Relaxed structures from a DFT study of these cases:
- a Ge dangling bond (backed by two Si and one Ge) with added F near the interface of SiO2 on relaxed Si0.25Ge0.75(001)
- a Ge dangling bond (backed by two Si and one Ge) near the interface of SiO2 on relaxed Si0.25Ge0.75(001)

They can include metastable forms and reference structures, such as a clean host or a free molecule. Learned potentials proposed many of the starting structures, and made any amorphous part.

A periodic cell (FGe70H3O72Si66), relaxed in r2SCAN:
212
Lattice="11.2212 0 0 0 11.2212 0 0.0683 0.5976 30.4881" pbc="T T T"
O 10.584 5.561 0.103
O 11.142 0.322 0.351
O 3.578 11.127 0.44
Ge 6.679 1.176 0.5
Ge 1.677 7.426 0.48
O 5.376 9.301 0.461
Si 4.801 4.82 0.709
Si 6.686 6.383 0.719
Si 0.975 1.491 0.811
Si 10.088 10.377 0.823
Si 9.642 4.494 0.889
Si 5.888 8.371 1.715
Si 2.766 0.38 1.818
Ge 5.676 2.939 1.926
Ge 2.912 5.816 1.865
Ge 8.348 0.19 2.029
Ge 0.105 8.648 1.955
Ge 11.055 3.038 2.109
Ge 8.316 5.752 2.318
Ge 4.179 1.606 3.326
Ge 1.461 4.41 3.328
Ge 4.303 7.264 3.281
Ge 7.052 9.822 3.32
Ge 1.586 10.029 3.311
Ge 9.867 7.274 3.415
Ge 9.714 1.597 3.517
Ge 7.017 4.195 3.586
Ge 0.041 0.137 4.744
Si 2.919 8.624 4.74
Ge 5.592 11.308 4.686
Si 2.833 3.009 4.752
Ge 5.572 5.747 4.788
Ge 0.034 5.787 4.773
Si 8.483 8.614 4.82
Si 8.441 2.943 4.986
Ge 1.441 1.598 6.13
Ge 1.477 7.226 6.12
Ge 7.066 7.17 6.139
Ge 7 1.489 6.187
Si 4.179 4.365 6.171
Si 9.864 4.384 6.199
Si 4.234 9.975 6.153
Si 9.86 9.981 6.168
Ge 2.849 0.159 7.542
Ge 5.637 8.595 7.536
Ge 0.032 2.986 7.565
Ge 5.591 2.961 7.55
Ge 2.823 5.774 7.56
Ge 8.462 5.767 7.575
Ge 0.032 8.597 7.557
Ge 8.466 11.346 7.578
Ge 4.207 1.58 9.009
Ge 9.844 1.578 8.988
Ge 7.052 4.335 8.981
Ge 1.44 4.362 9.002
Ge 4.226 7.198 8.972
Ge 9.835 7.198 9.002
Ge 1.457 9.975 8.997
Ge 7.055 9.953 8.995
Si 2.845 2.997 10.396
Si 8.471 2.971 10.378
Ge 11.217 5.741 10.4
Ge 5.611 5.753 10.373
Si 2.86 8.586 10.387
Si 8.437 8.59 10.39
Ge 0.027 11.379 10.409
Ge 5.64 11.377 10.401
Si 9.808 9.966 11.734
Ge 1.466 1.612 11.796
Ge 7.086 1.6 11.785
Si 9.82 4.33 11.775
Si 4.211 4.37 11.764
Ge 1.454 7.157 11.753
Ge 7.03 7.183 11.764
Si 4.239 9.963 11.755
Ge 8.424 5.726 13.14
Ge 11.187 8.552 13.077
Ge 11.242 3.011 13.213
Ge 5.653 3.052 13.152
Ge 2.826 5.718 13.205
Ge 5.589 8.572 13.186
Ge 2.909 11.388 13.15
Ge 8.486 11.367 13.182
Ge 1.392 9.961 14.417
Ge 9.836 7.101 14.537
Ge 4.341 1.61 14.578
Ge 9.853 1.596 14.632
Ge 4.141 7.189 14.636
Ge 7.085 9.922 14.577
Ge 1.45 4.336 14.728
Ge 6.992 4.464 14.672
Si 8.513 8.531 15.927
Si 2.669 8.603 15.914
Si 2.884 2.868 16.047
Si 8.409 3.001 15.963
Ge 0.091 11.35 15.953
Ge 5.754 11.365 15.995
Ge 0.035 5.846 16.115
Ge 5.562 5.917 16.145
Ge 3.763 10.382 17.031
Si 2.032 0.873 17.14
Si 10.314 9.518 17.106
Si 7.21 1.548 17.338
Si 0.844 7.85 17.255
Si 4.258 4.298 17.387
Ge 9.869 4.256 17.443
Si 7.071 7.378 17.421
F 11.066 3.032 17.914
O 8.419 0.907 18.28
O 7.777 6.245 18.351
Si 5.554 2.675 18.545
O 3.282 5.079 18.5
O 6.508 8.525 18.469
H 3.979 10.012 18.495
O 9.897 9.944 18.646
O 1.875 0.802 18.798
O 1.035 7.713 18.905
O 4.378 1.618 18.997
Si 8.895 5.515 19.263
Si 9.015 11.091 19.373
Si 2.937 1.591 19.734
O 0.876 5.226 19.654
Si 2.365 4.625 19.761
O 9.948 6.64 19.786
O 2.29 3.045 19.878
O 6.267 3.187 19.909
Si 0.333 6.72 19.975
Si 6.665 9.156 19.956
O 7.714 10.379 20.036
O 9.971 0.62 20.464
O 5.221 9.692 20.495
O 8.156 4.868 20.556
Si 6.709 4.277 20.997
O 5.57 5.423 21.031
O 7.159 8.004 21.004
O 3.199 0.994 21.197
O 2.964 5.143 21.161
O 3.97 7.516 21.262
O 0.68 7.172 21.482
Si 4.214 5.981 21.7
Si 4.425 8.993 21.734
Si 10.561 11.467 21.936
O 3.132 9.826 22.205
O 10.048 9.953 22.157
O 0.951 11.448 22.184
O 6.836 3.506 22.397
Si 2.559 11.34 22.382
Si 6.94 7.984 22.613
O 5.541 8.776 22.919
O 9.91 1.243 23.024
Si 0.514 6.914 23.065
O 6.9 6.467 23.156
O 4.227 5.83 23.311
O 11.028 5.494 23.374
O 8.149 8.672 23.387
Si 9.668 9.149 23.494
O 10.76 8.007 23.723
O 3.093 0.64 23.82
O 1.939 7.003 23.804
Si 6.567 3.055 23.919
O 5.184 2.243 24.068
O 7.716 2.004 24.346
Si 9.328 1.961 24.346
O 9.845 3.468 24.345
Si 3.216 6.304 24.487
Si 10.143 5.004 24.637
Si 7.183 5.926 24.663
O 6.581 4.422 24.811
O 8.784 5.857 24.837
O 9.678 10.091 24.77
Si 4.079 1.382 24.874
O 2.801 5.007 25.341
O 3.938 7.385 25.441
O 9.813 1.234 25.712
O 3.179 2.431 25.703
O 6.533 6.996 25.707
O 4.769 11.584 25.945
O 10.988 5.146 26.001
Si 10.231 10.922 25.997
O 0.625 10.795 26.113
Si 3.22 3.875 26.404
Si 5.195 7.594 26.439
O 5.226 9.161 26.868
O 4.663 4.186 27.059
Si 4.517 10.588 27.214
O 9.586 10.3 27.348
O 2.91 10.441 27.374
Si 1.429 11.037 27.504
O 2.193 3.858 27.627
Si 10.741 5.089 27.589
O 1.332 1.389 27.822
O 5.011 6.71 27.784
O 9.236 5.595 27.936
O 10.948 3.57 28.158
Si 5.245 5.159 28.206
O 6.809 4.76 28.323
O 0.589 6.109 28.267
Si 1.184 2.88 28.397
Si 10.301 9.758 28.693
O 0.64 10.233 28.67
O 5.048 11.171 28.651
O 10.339 8.16 28.876
Si 8.078 5.438 29.052
Si 0.184 7.088 29.5
O 4.527 4.958 29.642
H 7.437 2.323 29.745
O 7.539 6.837 29.724
O 9.493 10.4 29.931
O 1.572 2.855 29.958
O 8.675 4.483 30.239
Si 5.104 11.344 30.287
H 2.751 9.045 30.439

A periodic cell (FGe70H3O72Si66), relaxed in HSE06:
212
Lattice="11.2212 0 0 0 11.2212 0 0.0683 0.5976 30.4881" pbc="T T T"
O 10.568 5.574 0.117
O 11.139 0.311 0.371
Ge 6.68 1.17 0.499
Ge 1.674 7.42 0.488
O 5.377 9.294 0.467
O 3.586 11.117 0.455
Si 4.802 4.826 0.728
Si 6.686 6.379 0.742
Si 0.973 1.482 0.806
Si 10.088 10.366 0.834
Si 9.637 4.499 0.901
Si 5.886 8.37 1.723
Si 2.765 0.38 1.819
Ge 5.676 2.933 1.927
Ge 2.91 5.817 1.879
Ge 8.345 0.186 2.032
Ge 0.107 8.642 1.967
Ge 11.06 3.038 2.108
Ge 8.316 5.752 2.338
Ge 4.176 1.608 3.33
Ge 1.463 4.407 3.336
Ge 4.301 7.268 3.287
Ge 7.052 9.819 3.326
Ge 1.587 10.031 3.316
Ge 9.868 7.277 3.428
Ge 9.713 1.598 3.515
Ge 7.014 4.187 3.591
Ge 0.041 0.139 4.744
Si 2.921 8.629 4.746
Ge 5.59 11.307 4.685
Si 2.834 3.009 4.759
Ge 5.572 5.747 4.788
Ge 0.035 5.786 4.778
Si 8.482 8.615 4.829
Si 8.443 2.94 4.99
Ge 1.44 1.597 6.132
Ge 1.478 7.227 6.122
Ge 7.066 7.168 6.141
Ge 6.999 1.487 6.187
Si 4.179 4.367 6.172
Si 9.864 4.383 6.2
Si 4.234 9.977 6.156
Si 9.861 9.985 6.169
Ge 2.85 0.16 7.543
Ge 5.592 2.963 7.549
Ge 5.637 8.596 7.535
Ge 0.033 2.987 7.565
Ge 2.825 5.776 7.561
Ge 8.463 5.767 7.576
Ge 0.032 8.599 7.557
Ge 8.467 11.347 7.578
Ge 4.207 1.583 9.01
Ge 9.845 1.581 8.988
Ge 7.053 4.335 8.981
Ge 1.441 4.363 9.002
Ge 4.227 7.201 8.972
Ge 9.835 7.201 9.002
Ge 1.458 9.976 8.998
Ge 7.056 9.953 8.996
Si 2.845 3 10.396
Si 8.473 2.973 10.377
Ge 11.219 5.744 10.399
Ge 5.612 5.756 10.371
Si 2.862 8.589 10.387
Si 8.437 8.591 10.391
Ge 0.028 11.382 10.408
Ge 5.641 11.379 10.399
Si 9.809 9.968 11.729
Ge 1.467 1.614 11.796
Ge 7.087 1.602 11.781
Si 9.821 4.333 11.771
Si 4.212 4.373 11.76
Ge 1.456 7.16 11.751
Ge 7.03 7.185 11.765
Si 4.241 9.965 11.751
Ge 5.654 3.055 13.145
Ge 8.425 5.727 13.137
Ge 11.187 8.556 13.073
Ge 2.912 11.388 13.147
Ge 11.242 3.016 13.209
Ge 2.829 5.721 13.201
Ge 5.588 8.576 13.185
Ge 8.488 11.369 13.175
Ge 1.395 9.961 14.414
Ge 9.837 7.106 14.533
Ge 4.344 1.612 14.571
Ge 9.852 1.599 14.625
Ge 4.14 7.194 14.638
Ge 7.089 9.925 14.571
Ge 1.452 4.342 14.722
Ge 6.992 4.463 14.667
Si 8.514 8.536 15.922
Si 2.664 8.606 15.917
Ge 0.097 11.356 15.941
Si 2.888 2.872 16.033
Si 8.409 3 15.958
Ge 5.757 11.37 15.987
Ge 5.567 5.918 16.139
Ge 11.255 5.851 16.107
Ge 3.764 10.39 17.022
Si 2.039 0.883 17.127
Si 10.316 9.529 17.096
Si 7.207 1.552 17.337
Si 0.835 7.854 17.255
Si 4.259 4.295 17.373
Ge 9.871 4.256 17.432
Si 7.078 7.379 17.416
F 11.055 3.031 17.909
O 8.4 0.917 18.297
O 7.798 6.252 18.337
Si 5.546 2.676 18.532
O 3.286 5.072 18.485
O 6.511 8.518 18.465
H 3.982 10.02 18.487
O 9.896 9.968 18.628
O 1.875 0.822 18.782
O 1.015 7.71 18.903
O 4.372 1.617 18.973
Si 8.896 5.505 19.254
Si 9.011 11.095 19.372
O 0.889 5.226 19.643
Si 2.939 1.597 19.722
Si 2.377 4.63 19.752
O 9.95 6.614 19.798
O 2.308 3.053 19.887
O 6.238 3.191 19.901
Si 6.666 9.152 19.949
Si 0.333 6.709 19.976
O 7.72 10.366 20.029
O 9.965 0.616 20.471
O 8.146 4.845 20.53
O 5.223 9.691 20.479
Si 6.702 4.266 20.988
O 5.574 5.419 21.049
O 7.152 8.006 21.003
O 2.975 5.162 21.143
O 3.205 0.995 21.18
O 3.99 7.525 21.276
O 0.677 7.155 21.484
Si 4.22 5.987 21.704
Si 4.436 9.007 21.729
Si 10.572 11.476 21.938
O 3.144 9.839 22.196
O 10.072 9.965 22.176
O 0.962 11.464 22.171
O 6.841 3.489 22.381
Si 2.568 11.351 22.37
Si 6.941 8.002 22.61
O 5.553 8.81 22.912
O 9.929 1.252 23.027
Si 0.508 6.906 23.067
O 6.887 6.491 23.163
O 4.208 5.829 23.311
O 11.02 5.492 23.382
O 8.158 8.683 23.369
Si 9.674 9.151 23.496
O 10.756 8.002 23.717
O 3.1 0.651 23.808
O 1.927 6.997 23.814
Si 6.575 3.049 23.905
O 5.211 2.212 24.059
O 7.74 2.026 24.342
Si 9.348 1.961 24.352
O 9.89 3.456 24.377
Si 3.208 6.304 24.492
Si 10.141 5.003 24.646
Si 7.168 5.924 24.657
O 6.56 4.423 24.783
O 8.767 5.829 24.826
O 9.669 10.066 24.788
Si 4.091 1.378 24.866
O 2.806 5.012 25.354
O 3.937 7.385 25.439
O 9.81 1.215 25.712
O 3.21 2.444 25.687
O 6.526 6.985 25.711
O 4.757 11.576 25.947
O 10.969 5.18 26.013
Si 10.224 10.906 26.005
O 0.615 10.773 26.116
Si 3.228 3.875 26.408
Si 5.191 7.592 26.438
O 5.22 9.157 26.865
O 4.657 4.192 27.083
Si 4.51 10.581 27.215
O 9.582 10.3 27.361
O 2.904 10.434 27.374
Si 1.423 11.027 27.5
O 2.189 3.839 27.617
Si 10.73 5.087 27.597
O 1.325 1.379 27.801
O 5.009 6.714 27.784
O 9.228 5.587 27.958
O 10.944 3.561 28.136
Si 5.24 5.169 28.222
O 6.801 4.765 28.347
O 0.581 6.092 28.289
Si 1.174 2.866 28.38
Si 10.303 9.754 28.699
O 0.638 10.233 28.672
O 5.038 11.158 28.654
O 10.348 8.158 28.87
Si 8.071 5.437 29.073
Si 0.177 7.082 29.508
H 7.435 2.318 29.742
O 4.524 4.985 29.658
O 7.533 6.832 29.747
O 1.552 2.834 29.941
O 9.5 10.386 29.942
O 8.671 4.483 30.256
Si 5.103 11.332 30.29
H 2.748 9.036 30.441

A periodic cell (FGe70H4O72Si66, charge +1), relaxed in r2SCAN:
213
Lattice="11.2212 0 0 0 11.2212 0 0.0683 0.5976 30.4881" pbc="T T T"
O 10.571 5.582 0.111
O 11.124 0.341 0.332
O 3.562 11.159 0.423
Ge 6.667 1.197 0.484
Ge 1.657 7.445 0.457
O 5.35 9.33 0.462
Si 4.776 4.846 0.678
Si 6.657 6.402 0.681
Si 0.953 1.513 0.791
Si 10.069 10.397 0.797
Si 9.62 4.512 0.877
Si 5.875 8.389 1.695
Si 2.746 0.41 1.794
Ge 2.889 5.835 1.843
Ge 5.664 2.975 1.891
Ge 0.081 8.666 1.927
Ge 8.335 0.207 2.012
Ge 11.033 3.052 2.097
Ge 8.274 5.769 2.289
Ge 4.158 1.663 3.28
Ge 1.442 4.427 3.308
Ge 4.284 7.28 3.257
Ge 7.038 9.84 3.301
Ge 1.56 10.051 3.278
Ge 9.818 7.296 3.369
Ge 9.696 1.612 3.505
Ge 6.998 4.211 3.571
Ge 5.582 0.157 4.611
Ge 0.024 0.151 4.727
Si 2.823 3.037 4.742
Ge 11.19 5.796 4.711
Si 2.896 8.649 4.7
Ge 5.551 5.765 4.765
Si 8.459 8.623 4.81
Si 8.423 2.959 4.976
Ge 1.389 7.254 6.027
Si 4.204 10.076 6.048
Ge 1.422 1.622 6.108
Ge 7.032 7.175 6.133
Ge 6.979 1.51 6.174
Si 4.174 4.397 6.167
Si 9.837 4.404 6.19
Si 9.837 9.994 6.151
Ge 5.627 8.744 7.406
Ge 2.835 0.187 7.517
Ge 2.695 5.78 7.457
Ge 11.227 8.605 7.537
Ge 0.021 2.999 7.552
Ge 5.577 2.97 7.564
Ge 8.443 5.778 7.591
Ge 8.449 11.351 7.564
Ge 3.897 7.54 8.613
Ge 9.9 1.518 8.972
Ge 4.209 1.567 9.008
Ge 7.199 4.177 8.991
Ge 1.433 4.362 9.006
Ge 9.843 7.189 9.001
Ge 1.454 9.974 8.971
Ge 7.046 9.954 8.998
F 5.221 6.339 9.264
Si 8.579 2.86 10.417
Si 2.849 2.976 10.389
Ge 11.214 5.728 10.409
Si 2.826 8.615 10.439
Si 8.444 8.571 10.383
Ge 0.051 11.343 10.422
Ge 5.65 11.377 10.408
Ge 5.977 5.379 10.716
Ge 1.482 1.592 11.808
Ge 7.114 1.56 11.813
Si 4.192 4.279 11.847
Si 9.858 4.299 11.804
Ge 1.455 7.122 11.772
Si 9.818 9.934 11.75
Si 4.272 9.958 11.77
Ge 7.119 7.186 11.859
Ge 11.198 8.521 13.107
Ge 0.051 2.983 13.245
Ge 5.692 2.994 13.219
Ge 2.839 5.702 13.237
Ge 8.492 5.691 13.211
Ge 5.598 8.552 13.217
Ge 8.507 11.331 13.212
Ge 2.929 11.369 13.168
Ge 1.409 9.942 14.43
Ge 4.364 1.555 14.624
Ge 9.892 7.063 14.605
Ge 7.11 9.889 14.608
Ge 9.862 1.579 14.658
Ge 7.024 4.441 14.717
Ge 4.159 7.165 14.662
Ge 1.473 4.312 14.762
Si 2.68 8.58 15.928
Si 8.454 3.001 16.013
Si 8.536 8.495 15.956
Ge 0.105 11.325 15.973
Ge 5.781 11.324 16.038
Si 2.916 2.846 16.073
Ge 0.061 5.786 16.185
Ge 5.586 5.901 16.166
Si 2.062 0.837 17.149
Si 10.332 9.49 17.131
Ge 3.787 10.34 17.061
Si 0.864 7.819 17.279
Si 7.235 1.531 17.36
Si 4.288 4.282 17.411
Ge 9.924 4.183 17.529
Si 7.08 7.369 17.453
H 10.941 3.132 17.999
O 8.455 0.881 18.276
O 7.75 6.242 18.404
O 3.31 5.081 18.504
O 6.511 8.536 18.469
H 3.977 9.973 18.527
Si 5.575 2.654 18.573
O 9.912 9.917 18.666
O 1.885 0.784 18.805
O 1.06 7.712 18.924
O 4.387 1.601 19.002
Si 8.903 5.499 19.259
Si 9.031 11.07 19.388
Si 2.944 1.585 19.74
O 0.907 5.228 19.664
O 2.284 3.041 19.829
Si 2.395 4.625 19.769
O 9.965 6.625 19.764
O 6.28 3.167 19.936
Si 0.345 6.716 19.986
Si 6.669 9.155 19.966
O 7.718 10.378 20.041
O 9.991 0.617 20.461
O 5.223 9.688 20.496
O 8.184 4.84 20.558
Si 6.732 4.269 21.013
O 5.596 5.421 21.031
O 7.164 8.003 21.009
O 3.192 1.011 21.209
O 3.003 5.109 21.171
O 3.978 7.505 21.259
O 0.678 7.176 21.488
Si 4.24 5.974 21.706
Si 4.425 8.985 21.733
Si 10.564 11.464 21.944
O 3.132 9.825 22.19
O 10.044 9.95 22.151
O 0.952 11.444 22.193
O 6.851 3.509 22.416
Si 2.56 11.336 22.387
Si 6.943 7.984 22.62
O 5.54 8.773 22.919
O 9.902 1.245 23.018
Si 0.517 6.921 23.073
O 6.902 6.466 23.16
O 4.242 5.833 23.316
O 11.031 5.502 23.375
O 8.151 8.673 23.394
Si 9.668 9.153 23.494
O 10.767 8.017 23.73
O 3.1 0.63 23.821
O 1.949 7.011 23.795
Si 6.571 3.057 23.936
O 5.181 2.253 24.075
Si 9.326 1.966 24.343
O 9.833 3.477 24.324
O 7.713 1.999 24.362
Si 3.221 6.308 24.483
Si 10.14 5.008 24.63
Si 7.185 5.93 24.67
O 6.587 4.426 24.825
O 8.787 5.868 24.839
O 9.682 10.11 24.758
Si 4.076 1.386 24.874
O 2.794 5.01 25.328
O 3.939 7.39 25.439
O 9.831 1.251 25.707
O 3.163 2.429 25.695
O 6.535 7.002 25.711
O 4.763 11.589 25.947
O 10.985 5.138 25.996
Si 10.236 10.935 25.988
O 0.628 10.799 26.114
Si 3.204 3.876 26.39
Si 5.194 7.601 26.437
O 5.222 9.165 26.874
O 4.647 4.184 27.048
Si 4.512 10.592 27.211
O 9.579 10.31 27.333
O 2.907 10.443 27.388
Si 1.425 11.039 27.508
O 2.172 3.865 27.609
Si 10.725 5.086 27.579
O 1.327 1.389 27.836
O 5.003 6.713 27.781
O 9.219 5.596 27.922
O 10.929 3.57 28.155
Si 5.225 5.159 28.191
O 6.788 4.756 28.326
O 0.567 6.11 28.267
Si 1.17 2.888 28.385
O 5.047 11.187 28.644
Si 10.285 9.766 28.679
O 0.627 10.232 28.67
O 10.314 8.168 28.87
Si 8.06 5.443 29.033
Si 0.16 7.096 29.487
O 4.495 4.962 29.625
H 7.436 2.339 29.735
O 7.525 6.848 29.7
O 1.557 2.885 29.95
O 9.471 10.414 29.913
O 8.662 4.496 30.228
Si 5.088 11.368 30.273
H 2.736 9.068 30.437

A periodic cell (FGe70H4O72Si66, net moment 1 μB), relaxed in r2SCAN:
213
Lattice="11.2212 0 0 0 11.2212 0 0.0683 0.5976 30.4881" pbc="T T T"
O 10.607 5.554 0.088
O 11.148 0.323 0.34
O 5.388 9.309 0.445
O 3.585 11.133 0.43
Ge 6.686 1.184 0.485
Ge 1.69 7.431 0.462
Si 4.817 4.828 0.694
Si 6.705 6.392 0.701
Si 0.981 1.491 0.801
Si 10.091 10.377 0.804
Si 9.655 4.496 0.872
Si 5.904 8.381 1.7
Si 2.775 0.384 1.809
Ge 5.687 2.95 1.917
Ge 2.929 5.822 1.851
Ge 0.11 8.648 1.937
Ge 8.353 0.191 2.012
Ge 11.065 3.042 2.101
Ge 8.334 5.763 2.3
Ge 4.188 1.62 3.311
Ge 1.48 4.416 3.308
Ge 4.321 7.272 3.26
Ge 7.064 9.83 3.31
Ge 1.584 10.032 3.287
Ge 9.88 7.281 3.405
Ge 9.72 1.592 3.492
Ge 7.031 4.214 3.566
Ge 0.051 0.141 4.741
Ge 5.597 0.102 4.678
Si 2.927 8.631 4.709
Si 2.849 3.022 4.752
Ge 0.056 5.789 4.761
Ge 5.598 5.775 4.791
Si 8.49 8.618 4.819
Si 8.451 2.945 4.957
Ge 1.453 1.605 6.121
Ge 1.511 7.229 6.091
Si 4.221 9.986 6.119
Ge 7.008 1.514 6.164
Si 4.201 4.381 6.162
Si 9.885 4.364 6.159
Ge 7.088 7.186 6.155
Si 9.872 9.986 6.164
Ge 2.861 0.17 7.541
Ge 0.089 8.607 7.542
Ge 5.633 8.656 7.532
Ge 8.483 0.168 7.567
Ge 0.049 2.99 7.566
Ge 5.613 2.983 7.568
Ge 2.851 5.793 7.575
Ge 8.533 5.758 7.562
Ge 4.205 1.6 9.002
Ge 9.864 1.589 8.992
Ge 1.466 4.359 8.993
Ge 7.072 4.363 8.988
Ge 4.252 7.214 8.983
Ge 9.949 7.187 8.973
Ge 1.47 9.996 8.999
Ge 7.042 10.064 8.981
F 7.255 7.361 9.193
Si 8.261 8.411 10.226
Si 2.826 2.975 10.413
Si 8.473 2.975 10.391
Ge 0.041 5.733 10.416
Ge 5.601 5.744 10.447
Si 2.863 8.59 10.4
Ge 11.204 11.332 10.441
Ge 5.63 11.421 10.424
Si 9.695 9.858 11.635
Ge 1.435 1.585 11.79
Ge 7.089 1.612 11.809
Si 4.184 4.341 11.779
Si 9.822 4.341 11.78
Ge 1.462 7.165 11.775
Si 4.247 9.964 11.763
Ge 7.004 7.169 11.885
Ge 11.14 8.556 13.062
Ge 11.232 3 13.224
Ge 5.647 3.052 13.187
Ge 2.82 5.708 13.228
Ge 8.423 5.707 13.198
Ge 8.496 11.326 13.156
Ge 2.894 11.379 13.16
Ge 5.564 8.579 13.251
Ge 1.368 9.944 14.408
Ge 4.33 1.596 14.592
Ge 9.825 1.579 14.626
Ge 9.843 7.092 14.565
Ge 7.084 9.934 14.595
Ge 1.435 4.335 14.74
Ge 6.99 4.445 14.715
Ge 4.117 7.181 14.666
Si 8.502 8.526 15.94
Si 2.637 8.591 15.926
Si 8.422 3 15.999
Ge 0.073 11.336 15.955
Ge 5.749 11.364 16.02
Si 2.876 2.868 16.058
Ge 11.235 5.815 16.152
Ge 5.557 5.919 16.165
Ge 3.755 10.36 17.038
Si 2.03 0.853 17.132
Si 10.3 9.504 17.122
Si 0.823 7.832 17.272
Si 7.21 1.546 17.357
Si 4.258 4.295 17.399
Si 7.054 7.391 17.44
Ge 9.894 4.201 17.496
H 10.917 3.164 17.985
O 8.418 0.896 18.297
O 7.735 6.28 18.406
O 3.294 5.077 18.523
O 6.488 8.557 18.468
H 3.947 9.999 18.508
Si 5.545 2.665 18.556
O 9.886 9.93 18.665
O 1.85 0.8 18.794
O 1.027 7.709 18.92
O 4.358 1.606 18.983
Si 8.881 5.504 19.236
Si 9.008 11.079 19.389
Si 2.921 1.582 19.727
O 0.89 5.223 19.678
Si 2.377 4.621 19.781
O 9.944 6.613 19.784
O 2.268 3.038 19.866
O 6.219 3.166 19.944
Si 0.325 6.711 19.984
Si 6.652 9.163 19.964
O 7.705 10.382 20.062
O 9.974 0.618 20.467
O 8.157 4.828 20.529
O 5.208 9.695 20.508
Si 6.71 4.268 20.999
O 5.584 5.428 21.042
O 7.145 8.004 21.005
O 3.186 0.987 21.189
O 2.984 5.112 21.185
O 3.961 7.508 21.265
O 0.67 7.174 21.488
Si 4.225 5.976 21.709
Si 4.414 8.985 21.74
Si 10.558 11.461 21.941
O 3.122 9.82 22.212
O 10.05 9.944 22.153
O 0.946 11.448 22.194
O 6.854 3.511 22.406
Si 2.554 11.336 22.381
Si 6.935 7.983 22.614
O 5.53 8.764 22.926
O 9.899 1.235 23.025
Si 0.509 6.912 23.069
O 6.909 6.465 23.157
O 4.236 5.84 23.321
O 11.027 5.49 23.371
O 8.142 8.678 23.385
Si 9.663 9.146 23.491
O 10.752 8.001 23.731
O 3.095 0.643 23.814
O 1.936 7.003 23.806
Si 6.571 3.058 23.922
O 5.183 2.251 24.061
Si 9.323 1.958 24.347
O 9.839 3.465 24.337
O 7.711 2.001 24.359
Si 3.216 6.309 24.49
Si 10.143 4.999 24.633
Si 7.186 5.926 24.665
O 6.583 4.423 24.817
O 8.788 5.855 24.844
O 9.678 10.097 24.76
Si 4.081 1.386 24.866
O 2.801 5.01 25.34
O 3.933 7.391 25.447
O 9.819 1.236 25.713
O 3.182 2.432 25.699
O 6.534 6.999 25.704
O 4.774 11.587 25.935
O 10.996 5.133 25.992
Si 10.236 10.922 25.988
O 0.629 10.794 26.102
Si 3.225 3.877 26.398
Si 5.197 7.599 26.436
O 5.232 9.165 26.865
O 4.669 4.19 27.05
Si 4.522 10.593 27.204
O 9.591 10.293 27.335
O 2.915 10.444 27.365
Si 1.433 11.038 27.493
O 2.201 3.858 27.623
Si 10.751 5.088 27.579
O 1.333 1.389 27.814
O 5.016 6.715 27.782
O 9.247 5.598 27.923
O 10.955 3.573 28.158
Si 5.252 5.162 28.195
O 0.6 6.113 28.249
O 6.818 4.766 28.311
Si 1.191 2.88 28.39
O 5.053 11.181 28.639
Si 10.306 9.755 28.68
O 0.645 10.231 28.659
O 10.346 8.158 28.87
Si 8.087 5.444 29.036
Si 0.198 7.088 29.484
O 4.537 4.957 29.632
H 7.442 2.332 29.729
O 7.553 6.845 29.704
O 1.582 2.853 29.95
O 9.496 10.403 29.913
O 8.683 4.49 30.226
Si 5.111 11.351 30.274
H 2.76 9.053 30.421
